Relaxed structures: amorphous SiO2/HfO2 with an oxide layer of 50% Ag and 50% Ti

Each slab has the added oxide between SiO2 below and HfO2 above. Learned potentials melted, quenched and relaxed it. DFT then relaxed only its middle, for up to 12 steps.

A slab (Ag4Hf24O106Si24Ti4), relaxed in r2SCAN:
162
Lattice="10.5 0 0 0 10.5 0 0 0 29" pbc="T T F"
O 8.751 1.072 5.404
O 0.899 1.515 5.52
O 9.747 3.645 5.611
O 7.981 8.925 5.681
O 6.188 0.344 5.881
O 3.649 1.097 5.936
O 9.071 6.394 5.888
Si 9.928 2.061 5.991
Si 7.746 10.481 6.121
O 7.373 4.471 6.26
Si 8.949 4.845 6.393
Si 2.13 1.106 6.519
Si 8.864 7.868 6.563
O 10.311 8.581 6.642
Si 5.07 1.144 6.734
O 5.533 2.681 6.9
O 1.906 10.106 7.096
Si 6.373 3.944 7.411
O 9.815 1.931 7.62
O 8.029 0.079 7.727
O 2.064 2.247 7.652
O 5.334 5.141 7.751
Si 0.784 9.171 7.779
O 9.45 4.824 7.95
O 8.181 7.773 8.048
O 4.922 0.519 8.234
O 1.421 7.861 8.464
Si 9.256 0.728 8.559
O 7.304 3.575 8.704
O 10.433 10.126 8.791
O 3.167 4.187 8.901
Si 4.35 5.271 9.02
Si 2.384 2.801 9.116
O 3.718 6.763 9.1
Si 8.523 4.519 9.258
Si 8.027 7.491 9.614
Si 2.268 7.22 9.66
Si 4.697 0.877 9.821
O 7.96 5.901 9.841
O 3.419 1.852 9.906
O 9.131 1.385 10.01
O 1.046 2.784 10.009
O 6.059 1.618 10.345
O 5.157 4.906 10.347
O 1.325 6.087 10.418
O 6.691 8.028 10.382
O 9.264 8.194 10.389
O 9.277 3.869 10.518
Si 10.116 2.508 10.678
O 4.353 10.216 10.921
O 2.39 8.091 11.06
Si 1.451 6.954 11.836
Si 6.441 1.97 11.885
Si 5.448 4.847 11.918
Si 6.559 7.771 11.998
Si 9.401 8.447 11.992
O 6.463 3.583 12.141
O 10.328 2.001 12.222
O 5.995 6.303 12.33
O 9.619 9.992 12.339
O 7.842 1.414 12.4
O 0.147 7.592 12.504
Si 4.681 10.196 12.55
O 8.043 7.878 12.679
O 5.757 8.971 12.683
O 5.344 1.195 12.791
O 4.145 4.457 12.783
Si 9.263 0.939 12.974
O 2.115 6.087 12.956
Ag 1.555 1.762 13.653
Si 3.171 5.264 13.826
O 3.71 10.024 13.793
O 9.402 0.916 14.552
Ag 6.148 3.081 14.632
O 2.319 4.192 14.692
O 4 6.28 14.714
O 9.99 5.07 14.896
Ag 7.058 8.342 15.147
O 6.686 5.667 15.158
O 2.402 1.256 15.533
O 8.181 3.048 15.624
Ag 0.506 10.077 15.812
Hf 3.995 10.287 15.871
O 4.895 1.755 16.014
Ti 0.904 5.322 16.029
Hf 8.417 5.069 16.117
Ti 5.214 6.111 16.103
O 1.362 6.991 16.207
O 5.016 8.384 16.152
Hf 3.131 2.941 16.252
Ti 8.765 1.513 16.401
O 8.595 7.22 16.445
O 4.785 4.262 16.485
O 2.424 9.517 16.789
O 8.87 10.045 16.832
O 2.164 4.462 17.242
O 10.185 2.043 17.338
O 10.081 5.197 17.399
O 7.231 1.519 17.645
O 6.265 6.632 17.62
Ti 8.802 8.438 17.707
Hf 5.675 2.88 17.822
O 7.227 4.265 17.786
O 3.636 6.655 17.837
O 4.878 10.323 17.854
Hf 1.929 7.926 17.957
O 3.564 2.359 18.16
Hf 5.09 8.229 18.283
O 10.465 8.177 18.395
O 7.15 8.984 18.716
Hf 3.077 4.954 19.11
O 3.259 8.991 19.18
Hf 7.109 0.371 19.32
Hf 3.484 0.524 19.318
Hf 10.473 2.398 19.303
O 5.07 4.281 19.266
Hf 6.78 5.553 19.323
Hf 10.308 5.511 19.395
O 9.217 3.893 19.611
O 1.342 3.967 19.561
O 1.731 6.512 19.639
O 8.578 6.574 19.724
O 8.807 1.23 19.843
O 1.678 1.274 19.796
O 5.382 1.403 19.799
O 5.374 6.944 19.905
O 3.481 0.157 21.481
O 6.985 0.155 21.482
O 10.48 0.162 21.483
O 3.479 5.405 21.486
O 6.981 5.406 21.484
O 10.487 5.412 21.488
O 3.482 2.683 21.678
O 6.984 2.682 21.677
O 10.483 2.69 21.674
O 3.482 7.931 21.68
O 6.984 7.932 21.678
O 10.484 7.938 21.677
Hf 1.73 1.571 21.964
Hf 5.232 1.569 21.965
Hf 8.734 1.57 21.967
Hf 1.732 6.819 21.972
Hf 5.232 6.819 21.969
Hf 8.735 6.821 21.968
Hf 3.482 4.154 23.069
Hf 6.983 4.154 23.067
Hf 10.483 4.155 23.069
Hf 3.483 9.405 23.066
Hf 6.984 9.405 23.067
Hf 10.484 9.408 23.067
O 1.731 0.2 23.436
O 5.232 0.198 23.438
O 8.731 0.198 23.442
O 1.733 5.449 23.448
O 5.231 5.447 23.442
O 8.73 5.448 23.439
O 1.731 3.006 23.493
O 5.233 3.006 23.492
O 8.735 3.006 23.495
O 1.733 8.259 23.496
O 5.233 8.257 23.492
O 8.734 8.257 23.495

A slab (Ag4Hf24O106Si24Ti4), relaxed in r2SCAN:
162
Lattice="10.5 0 0 0 10.5 0 0 0 29" pbc="T T F"
O 8.5 3.417 5.12
O 6.526 1.433 5.638
Si 7.221 2.867 6.04
O 3.839 0.305 6.208
O 5.876 3.805 6.253
Si 9.366 3.855 6.51
Si 5.399 0.698 6.605
O 0.466 3.497 6.729
O 9.153 5.465 6.662
O 6.089 9.77 6.872
O 1.533 9.385 7.059
Si 2.679 0.043 7.356
O 8.234 2.994 7.392
O 3.312 3.668 7.353
O 7.688 7.738 7.45
O 1.906 1.447 7.588
Si 4.943 3.433 7.563
Si 1.785 3.06 7.655
O 5.182 1.82 7.795
Si 8.811 6.591 7.783
O 10.291 7.312 7.975
Si 6.584 8.789 8.04
Si 1.046 8.331 8.238
O 5.672 4.279 8.743
O 2.461 7.602 8.681
O 5.242 8.067 8.662
O 3.459 9.999 8.702
O 8.081 5.749 8.98
O 7.314 9.8 9.089
O 1.367 3.552 9.151
Si 3.756 8.474 9.234
Ag 8.791 2.342 9.524
O 0.505 9.265 9.452
Si 6.633 5.156 9.746
O 5.838 6.323 10.494
Ag 9.62 5.35 10.601
Si 7.665 9.516 10.658
Si 1.133 3.308 10.767
O 7.292 4.171 10.839
O 3.955 8.213 10.804
O 8.991 8.602 10.878
O 10.212 2.678 11.044
Si 0.12 8.796 10.982
O 7.797 0.515 11.24
O 0.88 7.411 11.344
O 6.468 8.723 11.343
O 2.381 2.46 11.352
O 1.184 4.859 11.362
Si 5.331 7.582 11.457
O 0.43 9.934 12.063
O 4.346 3.97 12.223
Si 1.404 6.172 12.339
Si 7.419 4.154 12.509
Si 3.322 2.786 12.638
Si 7.685 1.044 12.782
O 7.34 2.587 12.824
O 8.856 4.822 12.859
O 2.879 6.128 12.88
O 4.197 1.466 12.988
O 5.125 7.189 12.976
O 6.371 5.128 13.155
Ti 4.51 5.339 13.44
O 6.481 0.211 13.507
O 9.052 0.653 13.496
Si 0.006 10.457 13.545
O 0.349 6.211 13.56
O 2.458 3.352 13.888
O 1.095 0.986 14.084
Si 5.038 0.742 14.161
Si 9.639 5.361 14.208
O 10.273 9.18 14.545
Ag 6.686 7.148 14.716
O 4.243 9.956 14.695
O 2.206 8.037 14.883
O 10.206 4.044 14.979
Ti 1.576 2.346 15.206
O 4.743 4.624 15.159
O 8.751 6.331 15.178
O 5.456 1.615 15.428
O 7.352 3.865 15.449
Ag 7.524 9.735 15.383
Si 0.856 8.577 15.609
Ti 3.398 8.948 15.953
O 4.818 7.711 16.073
O 8.416 1.424 16.21
Si 5.973 4.22 16.188
O 2.899 1.762 16.282
O 1.566 9.798 16.427
Hf 9.046 3.343 16.514
O 0.237 7.414 16.559
O 0.462 2.179 16.664
O 5.933 5.614 17.147
Hf 8.749 6.931 17.249
Hf 4.965 1.342 17.357
O 8.039 8.845 17.355
O 5.81 3.222 17.504
Ti 4.41 6.648 17.526
O 8.223 4.952 17.578
O 2.795 7.707 17.558
O 3.685 10.138 17.672
O 0.166 4.74 17.764
Hf 8.522 0.601 17.944
Hf 1.745 1.002 17.923
O 3.141 5.21 17.948
O 6.499 0.257 18.163
O 10.398 10.43 18.181
Hf 1.347 6.343 18.27
O 8.963 2.473 18.565
O 3.709 2.036 18.755
O 9.955 7.222 18.851
O 7.351 6.998 19.004
O 4.942 7.645 18.968
Hf 6.909 5.069 19.124
O 1.369 2.503 19.266
Hf 3.352 8.932 19.416
Hf 6.698 8.936 19.377
Hf 10.294 3.734 19.471
Hf 3.235 3.801 19.483
Hf 0.009 8.977 19.588
O 1.689 7.72 19.765
O 1.759 10.246 19.824
O 5.015 4.787 19.926
O 8.523 9.857 19.907
O 1.523 4.993 19.98
O 8.629 4.811 20.088
O 5.042 9.918 20.064
O 3.323 3.659 21.629
O 6.82 3.663 21.632
O 10.326 3.667 21.627
O 3.325 8.911 21.62
O 6.825 8.914 21.624
O 10.324 8.916 21.628
O 3.326 0.937 21.822
O 6.827 0.942 21.817
O 10.326 0.943 21.814
O 3.324 6.185 21.816
O 6.826 6.189 21.819
O 10.323 6.193 21.825
Hf 1.571 5.074 22.111
Hf 5.074 5.07 22.11
Hf 8.575 5.077 22.113
Hf 1.575 10.325 22.106
Hf 5.076 10.324 22.106
Hf 8.576 10.325 22.107
Hf 3.325 2.408 23.213
Hf 6.826 2.408 23.212
Hf 10.326 2.41 23.209
Hf 3.326 7.658 23.204
Hf 6.826 7.661 23.207
Hf 10.325 7.663 23.213
O 1.574 1.26 23.635
O 5.078 1.261 23.634
O 8.576 1.26 23.635
O 1.571 3.702 23.585
O 5.071 3.703 23.589
O 8.577 3.701 23.583
O 1.577 6.512 23.636
O 5.075 6.512 23.63
O 8.573 6.513 23.641
O 1.577 8.953 23.579
O 5.074 8.953 23.578
O 8.574 8.955 23.581

A slab (Ag4Hf24O106Si24Ti4), relaxed in r2SCAN:
162
Lattice="10.5 0 0 0 10.5 0 0 0 28" pbc="T T F"
O 8.848 3.365 5.032
O 1.021 2.878 5.052
O 9.662 0.844 5.183
O 3.728 3.622 5.218
O 1.872 5.429 5.239
O 8.934 8.699 5.179
O 8.555 5.945 5.262
O 5.6 1.878 5.52
O 6.349 4.383 5.514
Si 10.038 2.383 5.572
Si 2.183 3.877 5.647
Si 7.954 4.515 5.778
O 3.03 7.819 5.866
Si 8.817 10.15 5.914
Si 5.149 3.364 5.966
Si 9.135 7.288 5.981
O 4.617 9.996 6.035
O 7.244 10.468 6.031
Si 1.817 6.752 6.194
O 0.26 7.228 6.159
Si 5.798 0.552 6.411
Si 4.233 8.568 6.701
O 5.679 7.827 6.896
O 10.024 2.492 7.2
O 2.139 3.711 7.268
O 8.223 7.359 7.34
O 8.171 4.303 7.394
O 9.385 9.998 7.415
O 4.959 3.397 7.593
O 2.187 6.271 7.705
O 5.723 0.973 7.993
Si 9.48 3.697 8.142
Si 6.803 7.678 8.065
O 3.088 0.885 8.207
O 0.044 4.913 8.244
O 3.749 8.803 8.215
O 1.15 9.013 8.213
Si 1.66 4.864 8.301
Si 4.428 1.898 8.445
Si 10.202 9.527 8.697
Si 2.578 9.821 8.669
O 7.051 9.052 8.966
O 6.31 6.588 9.166
O 10.467 0.342 9.625
O 9.44 8.443 9.637
O 9.118 3.27 9.67
O 2.296 4.566 9.714
O 4.41 2.239 10.034
Ag 6.506 3.403 10.245
O 2.553 9.745 10.242
Si 8.02 8.953 10.305
Si 6.152 6.817 10.788
Si 10.034 0.354 11.199
O 4.641 7.177 11.21
O 8.511 10.232 11.196
Si 9.623 3.335 11.262
Si 1.982 4.613 11.303
O 7.207 7.962 11.268
O 6.673 5.447 11.445
O 0.388 4.318 11.464
O 10.057 1.861 11.705
Si 3.929 2.185 11.684
O 2.309 6.094 11.85
Si 2.3 9.966 11.801
O 2.94 3.462 11.895
O 3.072 0.86 12.091
O 8.315 3.693 12.114
O 0.679 10.074 12.067
Si 3.469 7.143 12.365
O 5.283 2.289 12.498
O 2.868 8.655 12.542
Si 7.527 4.976 12.814
O 8.602 6.031 13.293
O 6.368 4.51 13.803
O 4.01 6.624 13.759
Hf 5.748 2.61 14.536
O 1.457 2.991 14.568
Ag 1.797 5.225 14.637
O 0.569 7.03 14.716
Ag 10.021 9.749 14.773
O 6.554 0.71 14.943
O 9.381 1.525 15.026
O 4.18 3.952 15.028
Ti 9.421 6.458 14.987
O 8.522 8.025 15.144
O 4.073 1.359 15.186
O 9.439 4.488 15.415
Hf 5.071 6.029 15.377
Ti 10.325 2.94 15.6
Ti 2.955 2.701 15.678
O 5.543 8.087 15.777
O 7.088 3.039 15.946
O 6.915 5.846 16.047
Ag 1.895 8.053 16.245
Hf 5.219 10.183 16.202
Hf 7.899 1.081 16.536
Hf 7.402 7.819 16.848
O 3.392 9.759 16.947
O 4.037 5.918 17.032
O 9.399 10.188 16.98
O 1.183 3.043 17.054
O 9.097 6.387 17.102
O 6.936 9.751 17.151
O 9.15 2.673 17.334
Hf 7.894 4.462 17.284
O 3.555 3.056 17.395
O 5.826 1.343 17.5
O 1.364 5.977 17.506
Ti 2.277 4.5 18.037
O 6.274 4.137 18.408
O 6.559 7.039 18.459
O 1.109 8.554 18.547
O 1.09 0.725 18.793
Hf 4.957 2.616 18.764
Hf 10.288 6.286 18.796
Hf 2.731 9.793 18.793
Hf 10.011 9.78 18.797
Hf 0.025 2.47 18.876
Hf 4.837 6.356 18.878
O 9.058 4.642 19.104
O 1.097 4.263 19.332
O 3.755 4.561 19.345
O 3.728 7.992 19.308
O 9.124 7.966 19.26
O 3.738 0.996 19.371
O 9.047 1.061 19.353
O 5 2.748 20.982
O 10.247 2.745 20.962
O 4.998 6.246 20.981
O 10.248 6.24 20.966
O 5 9.742 20.98
O 10.248 9.745 20.964
O 2.472 2.744 21.169
O 7.719 2.741 21.166
O 2.474 6.24 21.172
O 7.718 6.242 21.159
O 2.474 9.745 21.171
O 7.72 9.741 21.156
Hf 8.836 0.991 21.443
Hf 8.836 4.492 21.444
Hf 8.838 7.992 21.444
Hf 3.588 0.995 21.463
Hf 3.59 4.492 21.467
Hf 3.591 7.993 21.464
Hf 0.995 2.741 22.552
Hf 6.255 2.74 22.563
Hf 0.999 6.239 22.554
Hf 6.255 6.241 22.561
Hf 0.999 9.743 22.552
Hf 6.257 9.739 22.559
O 4.959 0.995 22.935
O 10.203 0.997 22.917
O 4.961 4.496 22.94
O 10.205 4.491 22.919
O 4.959 7.993 22.94
O 10.206 7.993 22.918
O 2.145 0.992 22.985
O 7.403 0.986 22.977
O 2.147 4.489 22.988
O 7.403 4.493 22.977
O 2.146 7.992 22.981
O 7.404 7.992 22.975

A slab (Ag4Hf24O106Si24Ti4), relaxed in r2SCAN:
162
Lattice="10.5 0 0 0 10.5 0 0 0 29" pbc="T T F"
O 0.058 4.29 5.368
O 0.013 8.662 5.36
O 8.322 10.027 5.439
O 9.067 2.102 5.476
O 1.52 6.485 5.61
O 8.272 7.332 5.633
O 2.605 4.09 5.733
O 2.578 8.879 5.699
O 6.614 1.457 5.757
O 8.034 4.657 5.83
Si 9.26 3.594 6.037
Si 9.034 8.709 6.009
Si 8.101 0.973 6.112
Si 1.323 4.971 6.107
Si 1.286 8.006 6.088
O 4.821 10.1 6.123
O 4.25 2.17 6.217
O 4.728 7.453 6.254
Si 3.943 8.838 6.55
Si 5.319 1.043 6.613
Si 3.852 3.66 6.645
O 4.949 4.838 6.555
Si 8.076 6.075 6.637
Si 5.199 6.271 7.26
O 6.773 6.34 7.521
O 9.126 8.83 7.634
O 8.233 0.871 7.735
O 9.481 3.463 7.654
O 1.112 4.947 7.735
O 9.29 6.03 7.718
O 1.049 8.034 7.7
O 3.565 8.89 8.129
O 5.707 0.946 8.203
O 3.523 3.583 8.205
Si 10.117 4.784 8.358
Si 10.39 8.672 8.636
O 4.507 6.543 8.707
Si 7.152 0.854 8.954
O 1.491 1.993 8.982
O 0.603 10.126 9.019
Si 2.362 3.303 9.248
Si 3.85 7.877 9.362
O 7.493 2.352 9.643
O 9.48 4.54 9.826
O 10.099 7.84 9.916
Si 1.427 0.604 9.964
O 7.359 10.233 10.065
O 3.022 0.345 10.337
O 4.824 8.793 10.28
O 2.639 7.453 10.356
Si 8.374 3.45 10.466
O 2.218 4.08 10.56
Ag 8.501 6.975 10.887
Si 4.131 9.965 11.195
O 7.29 4.306 11.32
O 0.671 0.722 11.406
O 9.417 2.697 11.42
O 5.428 0.34 11.673
Si 7.008 10.306 11.675
Ag 3.816 4.266 11.908
Si 2.568 7.657 11.991
O 7.079 8.851 12.303
O 3.248 9.132 12.29
O 8.113 0.709 12.436
Ti 9.849 1.386 12.495
O 1.052 7.676 12.523
O 7.296 6.406 12.787
O 3.417 6.511 12.758
Si 7.03 4.796 12.87
O 5.454 4.661 13.305
O 10.083 5.612 13.394
O 9.13 8.212 13.506
Si 10.429 7.157 13.557
Si 7.337 7.848 13.594
O 0.231 2.583 13.662
Ag 4.981 2.558 13.842
Ag 2.221 1.644 13.902
O 7.999 4.037 13.879
O 4.156 0.583 13.988
O 5.647 8.039 14.052
Ti 4.545 6.662 14.311
Ti 9.824 4.018 14.453
O 10.103 0.272 14.969
O 0.376 7.541 15.098
O 7.706 7.507 15.223
O 3.352 7.773 15.207
Ti 4.189 9.917 15.299
O 7.572 10.14 15.308
Hf 9.204 8.996 15.611
O 0.499 4.606 15.702
O 9.092 2.736 15.821
O 5.295 5.916 15.798
O 2.471 10.117 15.793
Si 9.893 1.401 16.114
O 4.998 0.822 16.374
Hf 1.881 7.627 16.523
O 0.862 1.782 16.821
O 3.313 3.269 16.835
Hf 6.46 7.1 16.859
O 5.427 8.963 16.893
Hf 6.815 0.066 17.054
O 0.248 9.005 17.116
Hf 1.447 3.881 17.28
O 2.315 5.859 17.315
O 9.065 0.717 17.432
O 7.876 6.01 17.619
O 8.088 8.798 17.566
Hf 1.807 0.088 17.656
O 6.759 2.096 17.681
Hf 4.608 2.253 17.883
O 2.808 8.766 17.931
O 9.995 3.841 18.273
O 3.233 0.992 18.641
Hf 8.479 2.446 18.585
O 5.126 7.007 18.557
Hf 9.595 9.019 18.939
Hf 3.713 5.465 18.99
Hf 9.084 5.526 19.034
Hf 4.553 8.936 18.991
O 4.989 3.747 19.145
O 5.981 10.414 19.083
O 10.243 7.228 19.171
O 2.126 4.035 19.262
O 0.658 10.266 19.305
O 7.704 3.971 19.625
O 2.617 6.746 19.928
O 8.194 1.316 20.252
O 3.288 9.551 20.535
O 0.221 1.915 20.579
O 10.437 5.122 20.71
O 8.199 6.197 20.735
O 8.371 9.028 20.791
O 4.782 5.412 20.851
O 5.687 8.786 20.932
Hf 1.575 0.235 21.132
Hf 1.29 3.58 21.097
Hf 6.274 3.893 21.118
Hf 6.716 0.132 21.2
O 5.579 1.971 21.272
Hf 1.182 6.842 21.354
O 0.724 8.811 21.468
O 2.603 2.131 21.624
Hf 6.853 7.315 21.88
Hf 9.273 1.816 22.042
O 2.218 5.037 22.103
O 7.907 3.312 22.164
Hf 9.062 5.124 22.26
Hf 4.061 8.951 22.335
Hf 9.446 9.095 22.501
O 6.784 5.387 22.566
O 2.765 7.365 22.561
O 8.096 0.273 22.708
O 0.094 0.367 22.653
Hf 4.189 1.722 22.705
O 10.37 3.505 22.685
Hf 4.072 5.624 22.666
O 10.145 6.784 22.745
O 5.38 0.032 22.826
O 2.867 0.014 22.865
O 5.15 7.337 23.099
O 4.519 3.672 23.18
O 7.912 8.073 23.272

A slab (Ag4Hf24O106Si24Ti4), relaxed in r2SCAN:
162
Lattice="10.5 0 0 0 10.5 0 0 0 29" pbc="T T F"
O 4.976 3.59 5.496
O 7.311 4.863 5.548
O 5.118 6.359 5.556
O 6.064 8.851 5.608
O 5.819 0.955 5.697
O 8.28 0.032 5.829
O 8.697 2.614 5.802
O 0.345 1.408 5.875
O 3.318 1.573 5.974
Si 5.746 4.946 6.012
Si 4.845 2.131 6.248
O 3.46 8.271 6.211
Si 6.719 10.214 6.233
O 9.864 5.05 6.305
Si 5.002 7.804 6.286
Si 9.296 1.217 6.378
Si 8.514 4.124 6.36
Si 1.825 1.175 6.552
O 1.703 10.051 6.558
O 1.164 7.209 6.763
Si 2.095 8.552 7.038
Si 0.31 5.913 7.337
O 5.679 4.941 7.645
O 1.847 2.175 7.84
O 5.481 2.404 7.758
O 7.958 3.794 7.856
O 5.318 7.782 7.886
O 6.62 9.999 7.87
O 9.252 0.925 8.008
O 1.253 4.799 8.069
Si 6.4 3.652 8.329
O 9.771 6.56 8.363
O 2.117 8.838 8.636
Si 1.799 3.466 8.819
Si 5.643 9.071 8.819
O 8.858 8.914 9.037
O 4.357 10.012 9.137
Si 9.07 10.496 9.277
O 3.131 3.981 9.608
Si 9.387 7.501 9.643
Si 2.919 9.687 9.75
O 6.429 3.506 9.94
O 0.826 2.795 9.987
O 10.399 0.209 10.145
O 7.85 0.571 10.149
O 2.388 0.649 10.162
O 6.046 8.437 10.233
Si 0.989 1.306 10.616
O 0.161 7.659 10.641
O 8.179 7.069 10.651
O 2.971 8.723 11.003
Si 3.376 4.54 11.143
O 3.751 6.137 11.208
Si 7.007 7.923 11.434
Si 6.087 3.1 11.481
Si 7.489 0.431 11.707
O 6.249 1.477 11.823
O 4.586 3.636 11.761
O 1.99 4.362 11.953
Si 3.277 7.501 11.983
O 7.414 9.375 12.113
O 0.853 1.265 12.226
Si 0.331 7.746 12.261
O 7.176 3.725 12.523
O 6.469 7.007 12.631
O 8.768 0.965 12.669
O 1.816 7.187 12.662
O 0.032 9.279 12.724
O 10.045 6.489 12.963
Si 10.323 0.359 13.103
O 4.215 8.112 13.108
Ti 0.79 4.896 13.229
O 10.032 3.659 13.44
Hf 8.223 2.792 13.902
Ag 7.959 5.905 13.931
Ti 5.308 7.201 14.284
O 4.546 5.64 14.507
O 10.477 0.872 14.623
O 6.794 1.696 14.732
O 1.773 4.777 14.704
O 9.155 9.094 15.05
O 4.322 10.346 15.185
Ag 1.648 2.341 15.318
Ag 10.138 6.905 15.261
O 8.142 3.966 15.51
O 6.701 7.541 15.498
O 1.927 9.461 15.63
O 3.915 7.74 15.8
Hf 5.404 1.277 15.999
Hf 2.961 5.85 15.993
Si 3.451 9.297 16.044
O 3.728 2.608 16.213
Ag 6.248 4.901 16.204
Hf 0.098 9.941 16.226
Hf 7.872 8.848 16.545
O 1.37 6.698 16.649
O 6.287 10.18 16.972
O 8.983 0.167 17.229
Ti 9.002 4.045 17.192
O 9.435 5.737 17.248
O 10.394 2.854 17.254
O 9.825 8.316 17.343
O 4.375 5.346 17.36
O 5.649 2.412 17.719
O 3.739 9.696 17.67
Ti 3.758 3.268 17.943
O 2.233 4.206 17.968
O 1.028 10.055 18.23
Hf 0.361 6.65 18.478
O 7.889 3.744 18.572
O 7.641 8.696 18.632
O 2.589 1.845 18.77
Hf 5.988 9.773 18.949
Hf 0.78 2.888 19.017
O 2.323 6.934 18.966
Hf 9.385 9.873 19.062
Hf 4.067 6.251 19.226
Hf 2.696 10.4 19.195
O 7.416 0.723 19.421
Hf 6.665 2.527 19.423
O 0.064 4.669 19.543
O 4.831 4.288 19.623
O 4.979 8.017 19.596
O 4.798 0.798 19.689
O 10.276 1.194 19.707
O 10.225 8.079 19.735
O 3.483 2.761 21.299
O 8.734 2.757 21.298
O 3.486 6.254 21.294
O 8.733 6.259 21.294
O 3.483 9.77 21.291
O 8.732 9.769 21.29
O 0.759 2.759 21.497
O 6.009 2.756 21.488
O 0.756 6.256 21.491
O 6.007 6.252 21.495
O 0.756 9.761 21.488
O 6.006 9.755 21.491
Hf 4.89 1.006 21.78
Hf 10.14 1.009 21.782
Hf 4.891 4.503 21.785
Hf 10.142 4.506 21.786
Hf 4.896 8.004 21.781
Hf 10.143 8.009 21.778
Hf 2.227 2.757 22.885
Hf 7.474 2.753 22.88
Hf 2.228 6.256 22.877
Hf 7.478 6.253 22.879
Hf 2.227 9.761 22.875
Hf 7.479 9.758 22.877
O 3.52 8.01 23.247
O 8.77 8.01 23.247
O 1.074 1.006 23.309
O 3.516 1.009 23.253
O 6.323 1.006 23.306
O 8.765 1.005 23.255
O 1.078 4.51 23.311
O 3.518 4.508 23.257
O 6.326 4.502 23.31
O 8.766 4.508 23.254
O 1.081 8.009 23.3
O 6.331 8.004 23.306

A slab (Ag4Hf24O106Si24Ti4), relaxed in r2SCAN:
162
Lattice="10.5 0 0 0 10.5 0 0 0 30" pbc="T T F"
O 4.485 0.013 5.376
O 4.401 7.62 5.439
O 4.502 2.638 5.923
O 2.312 8.982 6.016
Si 3.951 9.093 5.975
O 3.802 5.15 6.118
Si 5.057 1.201 6.373
O 6.688 1.162 6.538
Si 4.222 6.594 6.72
O 2.048 3.235 6.75
Si 3.596 3.694 6.767
O 0.42 6.954 7.153
Si 1.615 8.083 7.225
O 8.996 0.065 7.425
O 10.227 4.294 7.376
O 4.698 9.013 7.439
O 5.656 6.439 7.462
O 2.917 7.122 7.634
O 8.428 6.353 7.651
Si 7.608 0.792 7.854
O 4.47 0.941 7.89
Si 0.862 3.185 7.851
Si 9.959 5.845 7.892
O 0.477 1.61 8.034
O 0.916 9.347 8.026
Si 10.395 0.1 8.287
O 4.059 3.789 8.314
Si 6.963 6.134 8.354
O 6.933 4.547 8.645
Si 5.059 10.08 8.586
O 8.03 2.126 8.726
O 6.671 10.283 8.753
O 1.39 3.783 9.277
O 10.279 5.815 9.492
O 6.822 7.251 9.519
Si 7.215 3.244 9.556
O 9.918 0.02 9.845
Si 4.313 3.141 9.798
O 4.284 9.479 9.838
O 5.816 2.497 9.871
Ag 4.119 6.587 9.851
Si 0.899 4.933 10.331
O 3.342 1.998 10.424
O 4.433 4.399 10.82
O 2.142 5.873 10.766
O 7.901 3.808 10.928
Si 7.197 7.79 11.017
O 8.468 8.759 11.117
Si 9.119 10.273 11.244
Si 4.434 9.188 11.437
O 7.936 0.853 11.55
O 0.255 4.138 11.6
O 5.919 8.557 11.639
O 7.341 6.388 11.793
O 3.283 8.183 11.912
Si 3.494 1.466 11.989
O 4.447 0.153 12.077
Si 7.57 4.853 12.168
O 10.188 10.354 12.448
O 2.06 0.925 12.478
Si 4.493 4.351 12.511
Ti 2.581 6.512 12.574
O 4.374 2.635 12.705
O 4.589 6.04 12.693
O 0.587 6.407 12.676
Ti 7.077 1.921 12.825
O 6.27 4.092 12.828
Si 10.479 4.958 13.001
O 2.892 4.558 13.118
O 8.829 4.963 13.17
Si 1.008 0.051 13.364
O 6.259 0.855 13.883
O 8.411 2.452 13.851
O 1.449 9.096 13.914
Ag 5.577 7.424 14.033
O 0.469 4.323 14.413
O 2.204 6.689 14.44
O 0.769 0.954 14.701
Si 1.114 7.845 14.918
Ti 2.365 4.431 15.027
O 3.635 0.088 15.118
O 9.994 7.733 15.117
O 2.623 2.757 15.24
O 8.829 10.434 15.23
Ti 5.431 10.459 15.297
Hf 9.455 1.7 15.384
Ag 8.734 5.519 15.436
O 6.485 8.855 15.375
O 4.163 4.933 15.804
Hf 8.43 8.737 16.211
Hf 2.281 0.992 16.355
Ag 5.892 6.107 16.365
O 1.747 8.007 16.436
O 5.757 0.966 16.666
O 1.881 4.677 17.047
O 8.441 2.004 17.107
O 0.465 2.104 17.072
O 7.695 6.983 17.097
O 0.635 10.102 17.271
Hf 3.883 4.212 17.622
O 9.13 4.606 17.582
O 3.255 2.327 17.654
Si 0.905 8.532 17.708
O 9.939 7.857 17.801
O 8.243 9.936 17.841
O 3.289 10.36 17.77
O 5.705 3.29 17.854
Hf 0.484 3.869 18.217
O 4.749 7.266 18.294
Hf 4.828 1.235 18.436
Hf 7.624 3.239 18.43
Hf 9.897 0.696 18.484
Hf 8.821 6.401 18.74
O 5.554 9.803 18.702
Hf 3.705 8.815 19.045
O 1.693 8.348 19.103
O 7.215 5.176 19.254
O 9.583 2.56 19.466
O 10.483 5.421 19.502
O 6.837 1.617 19.587
O 4.113 4.912 19.56
Hf 7.242 9.901 19.665
O 1.669 3.409 19.831
O 0.949 0.628 19.874
Hf 5.509 6.372 19.878
O 9.233 10.001 20.054
O 7.05 7.942 20.202
O 4.393 2.313 20.259
O 3.848 10.265 20.425
O 9.486 7.328 20.675
O 4.015 7.485 20.908
Hf 0.501 2.155 21.086
Hf 3.222 3.852 21.137
Hf 0.169 5.7 21.529
Hf 10.485 9.158 21.458
Hf 5.876 2.103 21.576
O 6.505 5.916 21.635
O 6.714 0.071 21.659
O 2.17 5.441 21.804
Hf 3.073 0.35 22.039
O 10.263 3.775 22.085
Hf 7.936 7.393 22.12
O 10.222 0.607 22.181
O 2.321 2.278 22.211
O 4.955 3.902 22.313
O 1.788 9.405 22.342
O 7.743 2.481 22.377
O 0.701 7.316 22.59
Hf 2.793 7.474 22.594
O 8.878 9.072 22.738
O 8.999 5.815 22.826
O 4.789 1.093 22.863
Hf 8.511 0.731 23.297
Hf 5.597 5.615 23.336
O 3.909 9.206 23.294
Hf 5.829 9.658 23.276
O 6.395 7.686 23.446
Hf 8.635 3.858 23.511
O 3.843 6.346 23.838
O 6.981 4.616 24.31
O 9.234 2.202 24.416
O 7.069 0.039 24.467
